Relaxed structures: amorphous Ge49Se28Te23

A learned potential made each cell by melting and quenching, and DFT then relaxed it at 0 K.

A cell of the glass, with its volume free (Ge49Se28Te23), relaxed in r2SCAN+rVV10:
100
Lattice="14.3254 0 0 0 14.3254 0 0 0 14.3254" pbc="T T T"
Se 11.665 6.123 0.01
Te 1.29 0.608 0.052
Te 6.892 11.127 0.182
Ge 9.25 14.028 0.192
Ge 13.746 4.997 0.336
Te 5.559 0.344 0.75
Ge 9.257 10.183 0.735
Ge 6.196 4.514 1.122
Ge 10.468 4.184 1.219
Ge 13.654 13.352 1.159
Se 0.595 6.605 1.708
Te 10.594 12.122 1.692
Ge 12.735 7.984 1.777
Ge 3.154 0.175 1.884
Se 13.304 3.309 1.916
Se 6.163 8.308 2.027
Ge 6.527 2.276 2.228
Ge 8.632 8.318 2.257
Te 3.125 11.934 2.456
Ge 9.535 6.005 2.694
Te 9.045 1.68 2.847
Se 2.505 3.838 2.865
Ge 5.51 6.073 2.951
Ge 0.169 4.755 3.605
Te 13.556 10.392 3.631
Ge 3.108 1.659 3.948
Te 6.717 12.781 4.005
Se 14.319 14.189 3.975
Te 11.759 6.774 4.146
Ge 1.147 12.109 4.125
Se 9.223 9.65 4.28
Se 5.443 2.256 4.363
Te 7.655 5.559 4.444
Se 2.233 7.435 4.619
Ge 3.661 5.299 4.701
Ge 8.439 0.146 5.009
Se 5.766 8.917 5.315
Ge 9.999 3.918 5.406
Se 10.633 13.319 5.376
Te 12.412 2.627 5.54
Ge 7.319 10.721 5.529
Ge 1.09 1.353 5.638
Ge 13.481 8.715 5.713
Ge 9.823 7.866 5.976
Ge 8.518 2.19 6.542
Ge 1.948 12.021 6.487
Ge 2.471 8.204 6.84
Ge 11.994 0.309 7.142
Se 11.469 9.447 7.085
Te 1.662 4.177 7.222
Ge 4.588 9.34 7.322
Se 0.82 9.94 7.28
Ge 10.237 11.602 7.257
Te 5.765 5.353 7.431
Te 4.348 11.913 7.427
Ge 13.081 4.511 7.479
Se 1.296 14.065 7.531
Te 4.704 1.357 7.699
Te 10.01 5.143 7.914
Ge 7.777 11.572 7.866
Ge 6.711 2.979 8.112
Se 9.809 1.064 8.289
Ge 1.716 6.474 8.457
Te 8.152 9.154 8.996
Ge 3.536 3.511 9.237
Se 11.3 12.597 9.158
Ge 10.581 3.087 9.398
Te 13.714 7.018 9.433
Ge 13.708 11.838 9.352
Ge 5.624 8.705 9.46
Se 12.996 3.021 9.594
Ge 5.304 6.328 9.814
Ge 3.868 0.212 10.045
Se 2.968 6.202 10.448
Se 2.095 10.415 10.502
Ge 6.937 3.193 10.64
Se 2.237 2.062 10.763
Se 12.779 9.914 10.787
Se 14.195 13.504 11.134
Ge 4.373 9.988 11.234
Ge 12.776 5.087 11.252
Se 5.454 12.081 11.286
Se 5.837 1.198 11.495
Te 9.424 3.076 11.674
Ge 6.516 5.375 11.79
Ge 0.547 8.822 11.753
Ge 11.457 13.491 11.805
Ge 7.749 11.105 11.876
Se 8.877 13.342 12.044
Ge 1.657 12.396 12.46
Se 0.448 4.513 12.61
Ge 11.984 11.168 12.76
Ge 3.827 1.938 12.87
Se 10.395 9.359 13.151
Se 3.937 8.961 13.33
Te 4.43 4.633 13.387
Ge 6.336 8.524 13.74
Te 11.868 0.688 14.046
Te 14.285 10.864 14.095
Te 8.304 5.439 14.278

A cell of the glass, with its volume free (Ge49Se28Te23), relaxed in r2SCAN+rVV10:
100
Lattice="14.0012 0 0 0 14.0012 0 0 0 14.0012" pbc="T T T"
Se 9.247 0.286 0.178
Se 7.211 3.58 0.19
Se 3.75 8.226 0.71
Ge 1.652 6.825 0.808
Ge 1.964 10.894 0.898
Ge 11.149 2.719 0.962
Se 9.855 9.783 1.029
Ge 5.854 13.775 0.99
Te 13.065 4.809 1.125
Se 9.08 5.966 1.166
Ge 11.135 7.587 1.23
Te 3.296 4.174 1.315
Se 0.129 12.634 1.255
Te 3.276 0.039 1.424
Te 13.96 9.057 1.38
Ge 6.844 6.74 1.632
Ge 11.886 11.402 1.659
Ge 10.402 13.369 2.108
Se 6.613 9.075 2.27
Ge 6.393 3.083 2.505
Ge 0.474 0.654 2.654
Se 11.923 1.145 2.942
Ge 0.93 3.787 2.977
Ge 4.173 8.159 3.231
Ge 8.707 9.988 3.165
Se 8.791 2.538 3.267
Se 6.456 13.358 3.327
Ge 9.166 5.167 3.743
Se 6.554 5.407 3.675
Te 1.953 6.26 3.91
Se 3.137 10.352 3.86
Se 11.9 10.886 4.028
Ge 8.802 12.553 4.006
Ge 13.442 7.211 4.429
Ge 5.396 1.319 4.766
Te 12.495 4.705 4.774
Te 9.513 8.08 4.849
Te 0.98 13.505 5.088
Ge 12.202 13.059 5.318
Ge 7.818 2.125 5.476
Ge 0.719 10.75 5.547
Te 2.331 2.848 5.83
Te 6.513 10.981 5.99
Ge 4.068 9.888 6.066
Ge 4.928 7.469 6.174
Ge 7.362 8.486 6.363
Te 9.213 0.139 6.521
Te 9.033 4.174 6.743
Ge 3.172 5.346 6.691
Se 4.998 13.886 6.731
Ge 13.993 3.834 6.761
Se 0.246 7.731 6.781
Se 5.424 4.134 7.079
Se 12.714 11.319 7.139
Se 12.654 1.896 7.224
Ge 12.081 8.794 7.534
Se 2.479 11.027 7.542
Ge 7.133 5.813 7.943
Ge 7.122 13.123 7.97
Ge 2.957 1.17 8.145
Ge 0.589 5.681 8.451
Te 8.704 8.732 8.646
Ge 10.687 2.961 8.851
Te 4.499 7.551 8.865
Ge 4.855 2.679 8.957
Te 11.858 5.554 9.027
Se 7.073 1.645 9.317
Ge 9.513 12.006 9.347
Ge 1.842 9.318 9.483
Se 13.21 9.38 9.749
Ge 12.14 11.657 9.736
Se 0.02 13.333 9.727
Ge 13.024 1.683 9.766
Te 1.406 3.034 9.929
Ge 6.477 8.849 9.998
Se 5.328 10.896 10.246
Se 10.002 0.267 10.336
Ge 7.277 5.261 10.543
Se 3.943 13.972 10.726
Te 4.871 4.172 11.137
Ge 6.223 0.563 11.312
Te 9.423 3.843 11.499
Se 8.86 11.076 11.559
Ge 11.746 5.259 11.683
Ge 6.773 12.158 11.725
Ge 2.091 1.151 11.87
Te 2.13 10.857 12
Te 7.226 7.472 12.126
Se 1.254 6.799 12.191
Ge 0.433 13.022 12.298
Ge 0.11 4.552 12.543
Te 11.18 7.698 12.478
Ge 10.903 13.878 12.508
Ge 13.778 8.859 12.577
Te 12.019 11.503 12.561
Te 12.725 1.664 13.015
Ge 5.913 1.757 13.452
Ge 3.473 2.09 13.763
Ge 5.107 6.179 13.807
Se 6.098 11.63 13.952

A cell of the glass, with its volume free (Ge49Se28Te23), relaxed in r2SCAN+rVV10:
100
Lattice="14.2244 0 0 0 14.2244 0 0 0 14.2244" pbc="T T T"
Se 3.761 10.821 0.026
Ge 5.657 0.033 0.138
Te 9.33 2.957 0.25
Se 12.42 4.54 0.274
Ge 9.909 0.371 0.405
Ge 3.257 13.235 0.355
Ge 6.521 5.114 0.561
Te 13.336 12.748 0.667
Te 1.727 2.085 0.953
Se 1.321 6.558 1.199
Se 6.927 12.282 1.436
Se 8.733 8.503 1.48
Ge 8.668 6.054 1.671
Ge 0.794 8.857 1.808
Ge 1.292 13.866 1.756
Se 5.961 1.439 2.102
Ge 11.043 5.344 2.15
Ge 6.175 9.043 2.071
Ge 12.486 9.282 2.086
Ge 0.041 3.612 2.333
Se 5.074 4.907 2.461
Ge 8.323 14.156 2.605
Te 12.503 1.526 2.858
Ge 5.956 6.886 3.412
Se 11.932 7.146 3.499
Te 2.824 9.06 3.452
Te 4.021 12.434 3.586
Ge 11.311 3.55 3.945
Te 10.11 12.015 3.862
Ge 9.569 8.305 3.97
Se 8.233 6.072 4.094
Ge 4.591 0.833 4.173
Se 7.008 9.933 4.328
Ge 1.573 13.548 4.292
Te 13.995 11.491 4.503
Se 9.322 2.531 4.824
Ge 2.059 6.913 4.92
Te 1.105 2.978 5.183
Ge 12.054 13.498 5.176
Ge 5.181 10.957 5.502
Te 6.862 0.392 5.599
Te 4.733 6.461 5.717
Ge 12.976 3.878 5.879
Ge 9.106 11.291 6.196
Ge 1.731 11.01 6.388
Se 12.127 9.172 6.644
Ge 6.881 12.32 6.741
Ge 4.48 8.87 6.784
Ge 9.691 8.86 6.756
Ge 0.968 0.15 6.939
Se 4.394 3.113 6.923
Ge 9.736 3.108 7.131
Se 9.551 5.449 7.115
Te 1.883 8.352 7.311
Se 12.015 2.236 7.439
Ge 2.136 4.235 7.412
Se 3.37 13.62 7.432
Se 13.297 5.618 7.497
Te 10.647 12.855 7.749
Ge 12.363 10.92 8.218
Se 6.207 9.058 8.414
Ge 3.735 1.48 8.488
Te 0.473 12.004 8.614
Ge 6.84 6.671 8.709
Te 8.486 1.627 8.798
Te 1.283 2.087 9.141
Ge 10.772 6.468 9.055
Ge 9.387 9.359 9.244
Ge 6.468 3.574 9.336
Ge 13.037 3.811 9.299
Te 6.441 12.798 9.279
Te 4.343 5.995 10.033
Ge 8.273 11.285 10.332
Se 8.597 7.392 10.4
Se 5.014 1.848 10.539
Te 3.213 9.667 10.488
Te 11.703 9.901 10.535
Se 11.122 4.644 10.737
Ge 3.173 3.694 11.097
Te 12.11 14.189 11.17
Ge 9.571 2.69 11.364
Se 7.596 4.257 11.522
Te 0.406 6.506 11.47
Ge 10.294 12.343 11.487
Ge 4.297 11.704 11.854
Se 7.076 10.317 12.237
Te 2.076 13.522 12.181
Ge 2.224 8.212 12.4
Ge 4.053 6.534 12.628
Ge 0.094 11.694 12.551
Se 8.487 14.054 12.598
Ge 6.77 2.927 13.548
Se 3.614 4.35 13.461
Ge 8.111 11.908 13.646
Ge 12.306 0.823 13.73
Se 6.085 7.234 13.661
Se 10.382 11.276 13.698
Ge 13.721 6.5 13.924
Ge 1.461 10.019 13.924
Se 12.308 8.381 14.01

A cell of the glass, with its volume free (Ge49Se28Te23), relaxed in r2SCAN+rVV10:
100
Lattice="14.086 0 0 0 14.086 0 0 0 14.086" pbc="T T T"
Se 8.245 7.358 0.216
Te 5.833 4.129 0.563
Se 1.462 10.391 0.56
Se 2.669 2.258 0.97
Ge 13.495 4.694 0.97
Te 5.958 14.059 1.023
Ge 12.361 6.982 1.17
Ge 2.118 12.597 1.201
Te 9.9 4.157 1.32
Se 1.627 5.637 1.368
Se 0.019 13.691 1.458
Ge 6.129 6.756 1.678
Te 9.593 0.805 1.912
Se 5.172 9.833 1.851
Ge 9.908 6.918 2.067
Ge 9.17 12.373 2.155
Ge 2.169 8.668 2.381
Ge 1.143 1.414 2.514
Ge 4.612 2.526 2.552
Te 13.514 8.657 2.734
Ge 5.415 12.084 2.657
Ge 7.594 3.859 2.784
Se 11.119 11.215 2.786
Te 13.156 2.947 3.049
Ge 10.014 9.206 3.483
Ge 3.159 12.462 3.469
Se 7.713 6.266 3.616
Ge 7.5 11.925 3.868
Te 4.126 5.036 4.104
Ge 11.535 6.192 4.298
Ge 2.222 10.386 4.386
Ge 9.22 1.784 4.457
Te 2.609 0.693 4.607
Se 7.856 9.706 4.576
Se 14.001 5.811 4.919
Se 11.287 0.693 5.296
Te 14.029 11.107 5.358
Te 7.309 14.032 5.457
Ge 6.297 4.128 5.601
Se 10.23 4.596 5.581
Ge 13.941 3.49 5.808
Te 11.057 8.38 5.786
Ge 2.732 3.535 5.858
Ge 13.759 7.78 6.537
Ge 3.504 9.855 6.516
Ge 14.078 13.507 6.559
Te 4.724 7.527 6.752
Se 5.365 11.384 6.828
Se 4.813 2.629 7.085
Ge 11.92 4.189 7.239
Ge 6.988 9.293 7.467
Ge 10.828 0.288 7.58
Ge 8.573 13.288 7.696
Ge 7.047 5.238 7.887
Te 2.099 5.298 7.943
Se 9.104 10.958 7.925
Se 12.219 12.485 7.861
Te 8.364 2.827 8.096
Se 8.663 6.98 8.266
Se 3.428 13.971 8.385
Te 12.43 6.451 8.53
Ge 1.382 12.643 8.527
Te 2.16 10.068 8.771
Ge 11.149 2.412 8.864
Te 13.901 2.016 9.19
Ge 3.779 3.573 9.172
Ge 4.85 11.976 9.26
Ge 4.184 7.483 9.502
Se 7.08 13.534 9.565
Ge 0.274 4.623 9.971
Ge 6.822 1.934 10.157
Te 5.668 5.155 10.196
Te 6.208 9.238 10.196
Ge 2.928 1.38 10.35
Ge 8.8 11.167 10.499
Ge 8.243 7.402 10.715
Se 10.636 12.982 10.683
Ge 12.486 11.266 10.804
Se 10.217 9.06 11.05
Te 0.75 12.763 11.15
Ge 10.527 2.596 11.286
Ge 0.562 1.351 11.734
Se 10.663 5.004 11.699
Te 2.349 4.269 11.863
Se 4.703 0.975 11.957
Se 8.407 1.903 12.108
Ge 13.077 4.59 12.335
Ge 2.546 9.892 12.347
Se 4.577 11.405 12.464
Te 13.51 7.36 12.628
Se 12.095 1.589 12.811
Se 3.789 7.773 13.023
Ge 1.852 6.413 13.228
Ge 10.649 13.399 13.154
Ge 8.374 4.856 13.25
Se 12.265 11.397 13.366
Ge 10.408 9.619 13.581
Ge 3.875 13.467 13.636
Ge 6.128 9.691 13.667
Te 8.301 11.496 13.785

A cell of the glass, with its volume free (Ge49Se28Te23), relaxed in r2SCAN+rVV10:
100
Lattice="14.1793 0 0 0 14.1793 0 0 0 14.1793" pbc="T T T"
Se 5.364 11.141 0.28
Ge 2.249 7.816 0.386
Ge 1.442 0.558 0.459
Te 13.446 2.269 0.578
Ge 10.14 8.296 0.59
Ge 10.407 12.357 1.055
Se 4.613 7.426 1.15
Te 0.902 5.712 1.27
Se 1.505 9.764 1.601
Ge 12.161 0.16 1.688
Ge 3.305 2.546 1.675
Te 5.558 0.949 1.931
Se 0.11 12.981 1.865
Se 9.752 2.659 1.99
Ge 10.043 5.078 2.041
Ge 13.274 7.492 2.369
Se 7.981 6.286 2.509
Ge 6.956 3.319 2.579
Ge 5.436 10.609 2.573
Ge 9.763 9.138 2.947
Te 11.821 10.845 2.928
Se 4.481 4.423 3.064
Ge 4.62 8.423 3.41
Ge 7.789 10.663 3.424
Te 8.76 13.135 3.353
Te 3.898 12.563 3.51
Ge 2.243 9.109 3.75
Ge 2.098 1.774 3.832
Ge 2.04 5.628 3.935
Te 11.783 5.661 3.942
Ge 0.425 14.011 4.054
Te 12.108 0.71 4.384
Ge 6.032 0.353 4.631
Se 0.626 3.553 4.611
Te 0.316 7.738 4.848
Se 7.735 2.344 4.872
Ge 10.059 7.519 4.874
Ge 7.897 6.317 4.998
Ge 10.849 12.441 5.063
Ge 2.506 11.094 5.152
Ge 4.759 4.085 5.492
Ge 6.143 8.045 5.499
Se 7.374 10.143 5.71
Se 0.499 12.276 5.702
Te 3.803 1.575 5.877
Ge 7.154 4.263 6.334
Se 3.156 5.676 6.396
Se 11.34 8.449 6.653
Se 10.898 3.883 6.899
Se 3.83 10.566 7.038
Ge 1.672 3.735 7.09
Se 8.52 12.885 7.3
Se 13.97 5.308 7.717
Te 13.692 1.215 7.75
Ge 8.937 2.967 7.888
Ge 5.453 7.523 8.064
Te 8.022 6.637 8.229
Ge 9.595 8.72 8.303
Ge 9.538 0.538 8.415
Se 0.594 8.644 8.569
Ge 9.588 11.219 8.684
Ge 12.47 3.522 8.777
Ge 2.413 10.139 8.95
Te 12.197 11.525 8.897
Te 4.471 3.635 9.019
Ge 4.039 13.774 9.044
Ge 11.886 14.088 9.025
Se 1.281 12.28 9.212
Ge 1.16 6.45 9.482
Se 6.113 9.429 9.463
Se 6.326 0.623 9.646
Ge 3.721 6.076 9.822
Ge 3.073 1.725 10.305
Se 10.865 8.233 10.311
Se 0.999 2.908 10.476
Te 9.281 3.452 10.552
Ge 4.105 9.653 10.814
Ge 9.114 0.615 10.889
Te 8.452 11.707 11
Te 4.334 12.348 11.413
Ge 6.722 4.493 11.484
Ge 6.067 2.039 11.607
Ge 1.739 12.148 11.572
Te 11.619 0.334 11.75
Te 13.943 6.235 11.735
Ge 9.73 9.606 11.881
Ge 1.981 8.147 12.04
Ge 11.499 3.084 12.332
Te 3.801 5.442 12.415
Se 0.654 14.035 12.439
Se 0.709 10.287 12.514
Se 3.946 1.592 12.585
Ge 1.353 4.102 12.618
Te 7.796 0.594 13.225
Se 8.186 8.31 13.28
Ge 5.502 8.977 13.362
Te 11.715 10.037 13.521
Ge 9.259 2.817 13.768
Se 7.454 4.402 13.863
Te 11.234 5.945 14.06

A cell of the glass, with its volume free (Ge49Se28Te23), relaxed in r2SCAN+rVV10:
100
Lattice="14.1211 0 0 0 14.1211 0 0 0 14.1211" pbc="T T T"
Ge 11.979 2.857 0.157
Ge 2.31 8.602 0.449
Se 8.493 7.28 0.726
Se 10.48 13.488 0.739
Te 13.366 10.793 0.77
Te 4.138 3.701 0.902
Te 0.125 0.353 0.97
Ge 6.804 5.396 1.091
Se 4.21 13.964 1.337
Ge 1.464 12.158 1.444
Ge 1.604 3.801 1.54
Ge 8.69 12.048 1.458
Se 12.47 7.39 1.805
Ge 10.128 5.746 1.948
Te 5.469 9.977 2.034
Se 8.349 3.69 2.371
Se 9.945 10.297 2.585
Se 1.594 5.79 2.821
Ge 1.345 1.792 2.936
Se 12.152 3.872 3.013
Ge 7.811 8.188 3.098
Ge 12.889 9.507 3.147
Se 7.517 13.331 3.158
Ge 13.376 5.883 3.365
Se 5.917 6.206 3.423
Te 12.69 12.727 3.758
Ge 6.319 11.45 4.03
Te 1.447 9.516 4.051
Ge 1.313 12.233 4.123
Ge 3.226 0.463 4.215
Se 5.085 2.171 4.339
Ge 7.809 5.01 4.283
Ge 13.584 2.466 4.417
Se 9.512 6.658 4.455
Se 10.062 1.251 4.728
Ge 10.096 11.328 4.839
Ge 12.264 0.644 5.429
Te 7.805 9.925 5.59
Ge 8.939 13.467 5.618
Se 4.838 12.34 5.659
Te 13.207 6.431 5.907
Te 3.535 5.378 6.282
Se 11.58 10.24 6.339
Te 1.778 1.21 6.415
Ge 5.117 3.229 6.449
Ge 13.738 3.904 6.473
Ge 6.497 14.071 6.535
Te 7.64 3.863 6.598
Ge 0.536 9.363 6.704
Se 0.841 11.808 7.353
Ge 10.375 8.388 7.509
Te 3.221 9.026 7.551
Ge 3.528 13.807 7.742
Ge 12.652 0.401 7.95
Ge 1.607 4.442 7.91
Se 6.596 7.308 7.877
Se 10.341 13.27 8.016
Te 11.912 3.045 8.088
Ge 6.425 9.989 8.139
Ge 4.42 1.921 8.462
Ge 4.29 6.689 8.594
Se 6.608 12.846 8.722
Te 12.544 8.736 9.218
Se 0.649 6.165 9.277
Se 8.697 9.532 9.372
Ge 8.575 13.868 9.489
Se 2.699 3.187 9.637
Se 8.307 2.094 9.674
Ge 1.145 11.48 9.705
Te 9.788 5.684 9.92
Ge 7.643 7.34 10.147
Ge 2.58 9.337 10.093
Te 2.807 13.488 10.313
Ge 5.996 2.171 10.369
Ge 10.966 10.721 10.392
Ge 0.511 0.843 10.475
Te 5.017 10.215 10.856
Ge 2.28 6.916 10.955
Ge 11.922 6.865 11.217
Te 13.334 12.546 11.177
Te 6.04 4.639 11.333
Se 8.776 12.71 11.579
Se 11.035 1.786 11.975
Ge 9.315 3.895 12.137
Ge 5.671 0.632 12.343
Ge 3.561 5.015 12.341
Ge 6.576 8.563 12.368
Ge 13.678 9.676 12.431
Te 10.96 9.043 12.651
Ge 1.34 1.379 12.92
Se 0.765 7.43 12.935
Ge 9.398 0.381 13.024
Te 0.341 3.824 13.288
Te 2.765 11.244 13.351
Se 11.027 5.037 13.564
Ge 3.755 1.466 13.716
Te 4.569 7.224 13.738
Ge 5.148 12.555 13.686
Se 7.427 1.446 13.84
Ge 6.992 10.827 14.092
